Relaxed structures from a DFT study of H at the Σ5 (310)[001] symmetric tilt grain boundary in fcc Rh

They can include metastable forms and reference structures, such as a clean host or a free molecule. Learned potentials proposed many of the starting structures, and made any amorphous part.

A bicrystal and its third vector (HRh152), relaxed in r2SCAN:
153
Lattice="7.6012 6.0093 0.0026 -7.6012 6.0093 0.0027 -0.0001 0.0103 23.5694" pbc="T T T"
Rh -1.902 2.784 0.581
Rh 1.897 2.784 0.584
Rh -1.903 8.795 0.584
Rh 1.898 8.795 0.584
Rh -0.003 0.88 0.994
Rh -3.803 6.892 0.994
Rh -0.003 6.891 0.991
Rh 3.798 6.892 0.994
Rh -5.703 5.1 1.767
Rh -1.903 5.1 1.766
Rh 1.898 5.1 1.768
Rh 5.698 5.1 1.767
Rh -3.803 3.292 2.266
Rh -0.002 3.292 2.27
Rh 3.798 3.292 2.266
Rh -0.002 9.302 2.269
Rh -5.703 7.505 2.857
Rh -1.903 7.506 2.852
Rh 1.898 7.506 2.852
Rh 5.699 7.505 2.854
Rh -3.803 5.69 3.483
Rh -0.002 5.691 3.483
Rh 3.798 5.69 3.483
Rh -0.002 11.698 3.487
Rh -1.902 3.887 4.11
Rh 1.898 3.887 4.112
Rh -1.903 9.896 4.113
Rh 1.899 9.896 4.113
Rh -0.002 2.092 4.69
Rh -3.803 8.101 4.69
Rh -0.002 8.101 4.688
Rh 3.799 8.101 4.69
Rh -5.703 6.312 5.266
Rh -1.902 6.313 5.261
Rh 1.898 6.313 5.26
Rh 5.699 6.312 5.263
Rh -3.803 4.503 5.884
Rh -0.002 4.505 5.884
Rh 3.799 4.503 5.884
Rh -0.002 10.51 5.888
Rh -1.902 2.693 6.509
Rh 1.898 2.693 6.511
Rh -1.902 8.7 6.512
Rh 1.898 8.7 6.512
Rh -0.002 0.905 7.086
Rh -3.803 6.913 7.083
Rh -0.002 6.914 7.084
Rh 3.799 6.913 7.083
Rh -5.704 5.117 7.659
Rh -1.903 5.121 7.657
Rh 1.899 5.121 7.659
Rh 5.7 5.117 7.659
Rh -3.808 3.315 8.284
Rh -0.002 3.323 8.284
Rh 3.804 3.315 8.284
Rh -0.002 9.319 8.29
Rh -5.702 7.507 8.922
Rh -1.901 7.508 8.925
Rh 1.897 7.508 8.925
Rh 5.699 7.507 8.919
Rh -3.807 5.717 9.502
Rh -0.002 5.716 9.509
Rh 3.803 5.717 9.502
Rh -0.002 11.709 9.503
Rh -1.92 3.909 9.989
Rh 1.916 3.909 9.992
Rh -1.9 9.914 10.009
Rh 1.896 9.914 10.009
Rh -0.002 2.111 10.745
Rh -3.8 8.125 10.786
Rh -0.002 8.124 10.795
Rh 3.797 8.125 10.786
Rh -5.703 6.223 11.202
Rh -1.91 6.222 11.198
Rh 1.906 6.222 11.198
Rh 5.699 6.222 11.199
H 0 3.342 12.122
Rh -1.92 3.24 12.363
Rh 1.917 3.24 12.365
Rh -1.905 9.248 12.368
Rh 1.901 9.248 12.368
Rh -3.806 5.145 12.793
Rh 3.803 5.145 12.793
Rh -0.002 5.186 12.801
Rh -0.002 11.153 12.785
Rh -5.698 6.93 13.561
Rh -1.904 6.935 13.557
Rh 1.9 6.935 13.557
Rh 5.694 6.93 13.558
Rh -0.002 2.726 14.105
Rh -3.802 8.747 14.065
Rh -0.002 8.743 14.057
Rh 3.798 8.746 14.064
Rh -5.705 4.528 14.643
Rh 5.701 4.528 14.643
Rh -1.908 4.535 14.656
Rh 1.904 4.535 14.659
Rh -0.002 0.332 15.277
Rh -3.802 6.347 15.279
Rh -0.002 6.347 15.283
Rh 3.798 6.347 15.279
Rh -1.904 2.138 15.904
Rh 1.9 2.138 15.907
Rh -1.899 8.149 15.907
Rh 1.895 8.149 15.907
Rh -3.804 3.932 16.483
Rh -0.002 3.937 16.491
Rh 3.8 3.932 16.483
Rh -0.002 9.943 16.483
Rh -5.703 5.721 17.054
Rh -1.903 5.724 17.058
Rh 1.899 5.724 17.061
Rh 5.698 5.721 17.054
Rh -0.002 1.522 17.682
Rh -3.802 7.532 17.682
Rh -0.002 7.534 17.685
Rh 3.797 7.532 17.682
Rh -1.904 3.333 18.305
Rh 1.899 3.333 18.307
Rh -1.902 9.342 18.306
Rh 1.898 9.342 18.306
Rh -3.803 5.122 18.877
Rh -0.002 5.122 18.883
Rh 3.798 5.122 18.877
Rh -0.002 11.131 18.879
Rh -5.703 6.916 19.458
Rh -1.901 6.916 19.458
Rh 1.897 6.916 19.458
Rh 5.698 6.916 19.456
Rh -0.002 2.709 20.083
Rh -3.802 8.719 20.084
Rh -0.002 8.72 20.085
Rh 3.798 8.719 20.084
Rh -5.703 4.526 20.713
Rh -1.903 4.525 20.714
Rh 1.898 4.525 20.716
Rh 5.698 4.526 20.713
Rh -0.002 0.312 21.299
Rh -3.803 6.321 21.3
Rh -0.002 6.322 21.303
Rh 3.798 6.321 21.3
Rh -1.903 2.12 21.797
Rh 1.898 2.119 21.8
Rh -1.903 8.13 21.8
Rh 1.898 8.13 21.8
Rh -3.803 3.911 22.575
Rh -0.003 3.91 22.578
Rh 3.798 3.911 22.574
Rh -0.003 9.919 22.578
Rh -5.704 5.813 22.983
Rh -1.904 5.813 22.983
Rh 1.899 5.813 22.986
Rh 5.699 5.813 22.983

A bicrystal and its third vector (HRh38), relaxed in r2SCAN:
39
Lattice="3.8006 0 0 0 6.0093 0.0103 0.0001 0.0404 23.6392" pbc="T T T"
Rh 1.899 2.787 0.582
Rh 3.799 0.886 0.991
Rh 1.899 5.1 1.766
Rh 3.8 3.294 2.268
Rh 1.899 1.497 2.85
Rh 3.8 5.693 3.483
Rh 1.899 3.888 4.111
Rh 3.8 2.093 4.69
Rh 1.899 0.304 5.259
Rh 3.8 4.505 5.883
Rh 1.899 2.691 6.512
Rh 3.8 0.905 7.083
Rh 1.899 5.122 7.659
Rh 3.8 3.318 8.282
Rh 1.899 1.494 8.93
Rh 3.8 5.71 9.506
Rh 1.899 3.914 9.987
Rh 3.799 2.11 10.758
Rh 1.899 0.214 11.226
H 3.8 3.287 12.195
Rh 1.899 3.302 12.393
Rh 3.8 5.248 12.877
Rh 1.899 0.982 13.605
Rh 3.8 2.803 14.164
Rh 1.899 4.608 14.729
Rh 3.8 0.407 15.344
Rh 1.9 2.209 15.967
Rh 3.8 4.005 16.557
Rh 1.9 5.796 17.127
Rh 3.8 1.595 17.751
Rh 1.9 3.404 18.373
Rh 3.8 5.197 18.948
Rh 1.9 0.978 19.525
Rh 3.8 2.782 20.152
Rh 1.9 4.597 20.785
Rh 3.8 0.385 21.37
Rh 1.899 2.191 21.867
Rh 3.8 3.983 22.648
Rh 1.899 5.884 23.054
